Relaxed structures: P6/mmm YCo5(11-21) on P63/mmc VP(10-10)

1 cell of YCo5(11-21) on 2 of VP(10-10), with [2-1-1-3] along [0001]; the film is strained by +3.5% and −4.2% in the plane and +0.4% along its normal. The learned potential PET-MAD placed the film on the substrate, for up to three pairs of terminations. DFT then relaxed up to 6 Å on each side of the interface, with the rest of the substrate held and the rest of the film rigid, and the same atoms of each slab alone.

The interface (30 Co, 20 P, 20 V and 6 Y atoms), relaxed in r2SCAN+rVV10:
76
Lattice="0 6.1953 0 -6.2745 0 0 0 0 40.32" pbc="T T F"
P -4.709 1.548 7.422
P -1.572 1.548 7.422
V -3.142 0.105 8.488
V -0.005 0.105 8.488
V -3.141 2.99 8.489
V -0.004 2.99 8.489
P -4.708 4.646 9.169
P -1.571 4.646 9.169
P -3.137 1.548 10.253
P 0 1.548 10.253
V -4.707 3.119 11.086
V -1.57 3.119 11.086
V -4.708 6.171 11.085
V -1.571 6.171 11.085
P -3.138 4.646 11.988
P -0.001 4.646 11.988
P -4.706 1.549 12.881
P -1.569 1.549 12.881
V -3.137 0 13.787
V 0 0 13.787
V -3.137 3.098 13.787
V 0 3.098 13.787
P -4.706 4.646 14.692
P -1.569 4.646 14.692
P -6.252 1.551 15.6
P -3.116 1.552 15.599
V -4.669 0.013 16.515
V -1.567 0.016 16.519
V -4.668 3.096 16.496
V -1.56 3.083 16.507
P -6.25 4.63 17.339
P -3.118 4.633 17.451
P -4.628 1.601 18.359
P -1.533 1.577 18.45
V -6.157 6.179 18.986
V -6.197 3.172 19.193
V -3.119 6.182 19.172
V -3.111 3.126 19.413
P -1.493 4.753 19.965
P -4.885 4.961 20.48
Co -4.135 0.844 21.398
Co -4.899 2.987 21.429
Y -0.954 0.876 21.541
Co -2.989 4.902 21.588
Co -0.801 3.718 21.745
Co -2.894 2.729 22.6
Co -2.898 0.584 23.554
Co -4.974 1.653 23.554
Y -4.944 4.702 23.602
Co -1.807 4.73 23.665
Co -0.838 2.611 23.836
Co -0.691 0.466 24.693
Co -4.822 0.356 25.712
Co -2.705 5.569 25.733
Co -5.808 2.46 25.759
Y -2.732 2.46 25.756
Co -0.579 4.559 25.766
Co -4.71 4.452 26.815
Co -3.59 0.248 27.858
Y -0.453 0.248 27.858
Co -4.636 2.314 27.858
Co -0.453 3.346 27.858
Co -2.545 4.379 27.858
Co -2.47 2.24 28.902
Co -2.396 0.102 29.946
Co -4.487 1.134 29.946
Co -0.304 2.167 29.946
Y -4.487 4.232 29.946
Co -1.35 4.232 29.946
Co -0.23 0.028 30.99
Co -5.385 2.02 32.034
Y -2.247 2.02 32.034
Co -0.156 4.085 32.034
Co -2.247 5.118 32.034
Co -4.339 6.15 32.034
Co -4.265 4.012 33.078

The strained slab of P6/mmm YCo5(11-21) alone (30 Co and 6 Y atoms), relaxed in r2SCAN+rVV10:
36
Lattice="0 6.1953 0 -6.2745 0 0 0 0 25.6" pbc="T T F"
Y -0.8 0.736 7.025
Co -4.949 3.026 7.048
Co -3.985 0.825 7.12
Co -0.89 3.882 7.115
Co -3.092 4.902 7.058
Co -2.845 2.775 8.023
Co -2.786 0.679 9.117
Co -4.911 1.698 9.066
Co -0.733 2.69 9.117
Y -4.867 4.766 9.121
Co -1.761 4.8 9.068
Co -0.629 0.563 10.16
Co -4.778 0.456 11.217
Co -5.793 2.552 11.2
Y -2.661 2.562 11.213
Co -0.537 4.668 11.227
Co -2.651 5.656 11.202
Co -4.671 4.541 12.278
Co -3.551 0.338 13.322
Y -0.413 0.338 13.322
Co -4.596 2.403 13.322
Co -0.413 3.435 13.322
Co -2.505 4.468 13.322
Co -2.431 2.329 14.366
Co -2.356 0.191 15.41
Co -4.448 1.224 15.41
Co -0.265 2.256 15.41
Y -4.448 4.321 15.41
Co -1.31 4.321 15.41
Co -0.19 0.118 16.453
Co -4.299 0.044 17.497
Co -5.345 2.109 17.497
Y -2.208 2.109 17.497
Co -0.116 4.174 17.497
Co -2.208 5.207 17.497
Co -4.225 4.101 18.541

The interface (30 Co, 20 P, 20 V and 6 Y atoms), relaxed in r2SCAN+rVV10:
76
Lattice="0 6.1953 0 -6.2745 0 0 0 0 38.4" pbc="T T F"
P -4.709 1.548 6.83
P -1.572 1.548 6.83
V -3.142 0.105 7.896
V -0.005 0.105 7.896
V -3.141 2.99 7.897
V -0.004 2.99 7.897
P -4.708 4.646 8.577
P -1.571 4.646 8.577
P -3.137 1.548 9.661
P 0 1.548 9.661
V -4.707 3.119 10.494
V -1.57 3.119 10.494
V -4.708 6.171 10.493
V -1.571 6.171 10.493
P -3.138 4.646 11.396
P -0.001 4.646 11.396
P -4.706 1.549 12.289
P -1.569 1.549 12.289
V -3.137 0 13.194
V 0 0 13.194
V -3.137 3.098 13.194
V 0 3.098 13.194
P -4.706 4.646 14.1
P -1.569 4.646 14.1
P -3.142 1.539 15.02
P -0.001 1.528 15.021
V -4.711 3.066 15.945
V -1.566 3.071 15.923
V -1.585 6.18 15.938
V -4.693 6.19 15.967
P -3.139 4.579 16.846
P -0.013 4.648 16.833
P -1.602 1.527 17.778
P -4.696 1.504 17.877
V -0.086 3.113 18.57
V -3.048 6.056 18.611
V -0.059 6.171 18.651
V -3.149 3.073 18.771
P -4.817 4.678 19.488
P -1.532 4.558 19.914
Co -4.158 1.054 20.196
Co -1.678 0.573 20.785
Co -3.45 4.931 21.076
Co -2.564 2.65 21.265
Co -5.752 5.897 21.255
Y -5.733 2.806 21.445
Co -1.44 4.79 22.304
Y -3.464 0.57 23.18
Co -0.44 0.607 23.27
Co -3.512 3.735 23.287
Co -1.448 2.722 23.457
Co -5.623 4.754 23.465
Co -5.535 2.54 24.4
Co -5.446 0.401 25.381
Co -1.28 1.409 25.44
Co -3.405 2.369 25.363
Co -4.396 4.498 25.44
Y -1.31 4.545 25.447
Co -3.307 0.291 26.492
Co -1.141 0.218 27.535
Y -5.324 2.283 27.535
Co -2.187 2.283 27.535
Co -3.233 4.348 27.535
Co -5.324 5.381 27.535
Co -1.067 4.275 28.579
Co -6.221 0.071 29.623
Y -3.084 0.071 29.623
Co -0.993 2.136 29.623
Co -3.084 3.169 29.623
Co -5.176 4.201 29.623
Co -5.101 2.063 30.667
Co -0.844 0.957 31.711
Co -2.935 1.99 31.711
Co -3.981 4.055 31.711
Y -0.844 4.055 31.711
Co -5.027 6.12 31.711

The strained slab of P6/mmm YCo5(11-21) alone (30 Co and 6 Y atoms), relaxed in r2SCAN+rVV10:
36
Lattice="0 6.1953 0 -6.2745 0 0 0 0 25.6" pbc="T T F"
Co -3.737 0.646 7.077
Co -1.663 0.479 8.046
Y -5.841 2.707 8.006
Co -2.784 2.584 8.14
Co -3.587 4.781 8.05
Co -5.712 5.896 8.135
Co -1.498 4.607 9.082
Y -3.542 0.432 10.124
Co -5.675 4.56 10.15
Co -0.421 0.456 10.154
Co -1.459 2.541 10.166
Co -3.569 3.544 10.155
Co -5.563 2.422 11.209
Co -1.318 1.317 12.237
Co -4.451 4.421 12.235
Co -5.476 0.317 12.271
Co -3.428 2.328 12.268
Y -1.316 4.42 12.268
Co -3.329 0.212 13.322
Co -1.163 0.139 14.366
Y -5.346 2.204 14.366
Co -2.209 2.204 14.366
Co -3.255 4.269 14.366
Co -5.346 5.301 14.366
Co -1.089 4.196 15.41
Co -1.014 2.057 16.453
Co -3.106 3.09 16.453
Co -5.197 4.122 16.453
Co -6.243 6.187 16.453
Y -3.106 6.187 16.453
Co -5.123 1.984 17.497
Co -0.866 0.878 18.541
Co -2.957 1.91 18.541
Co -4.003 3.975 18.541
Y -0.866 3.975 18.541
Co -5.049 6.04 18.541
